Relaxed structures from a DFT study of gaseous MoCp2H2; name: bis(cyclopentadienyl)dihydridomolybdenum

They can include metastable forms and fragments. An ion may have rearranged or come apart. Learned potentials proposed many of the starting structures.

The cation of MoCp2H2 (10 C, 12 H and 1 Mo atoms, charge +1, doublet), relaxed in ωB97X-D3(BJ):
23
pbc="F F F"
Mo 0.151 0.217 -0.116
C -0.518 2.003 1.162
C -1.523 1.002 1.255
C -0.946 -0.145 1.873
C 0.417 0.147 2.169
C 0.687 1.472 1.73
H -0.65 3.012 0.774
H -2.554 1.097 0.912
H -1.462 -1.078 2.096
H 1.13 -0.526 2.647
H 1.627 2.009 1.848
C 0.114 -0.316 -2.349
C -0.987 -0.967 -1.729
C -0.47 -1.895 -0.78
C 0.953 -1.824 -0.815
C 1.319 -0.848 -1.782
H 0.057 0.421 -3.149
H -2.04 -0.786 -1.944
H -1.06 -2.558 -0.148
H 1.642 -2.412 -0.208
H 2.334 -0.584 -2.076
H 0.163 1.601 -1.028
H 1.615 0.959 -0.343

The anion of MoCp2H2 (10 C, 12 H and 1 Mo atoms, charge -1, doublet), relaxed in ωB97X-D3(BJ):
23
pbc="F F F"
Mo 0.388 0.278 -0.449
C -1.377 1.739 0.083
C -1.762 0.908 1.199
C -0.68 0.797 2.067
C 0.425 1.553 1.527
C -0.06 2.254 0.364
H -2.048 2.108 -0.692
H -2.702 0.354 1.277
H -0.628 0.143 2.942
H 1.364 1.756 2.042
H 0.438 3.073 -0.152
C -0.332 -1.825 0.189
C 1.101 -1.806 0.262
C 1.592 -1.659 -1.07
C 0.489 -1.548 -1.947
C -0.713 -1.624 -1.18
H -1.013 -1.95 1.029
H 1.711 -1.952 1.153
H 2.639 -1.578 -1.358
H 0.548 -1.369 -3.02
H -1.726 -1.607 -1.579
H 0.382 1.057 -1.976
H 1.966 0.896 -0.709
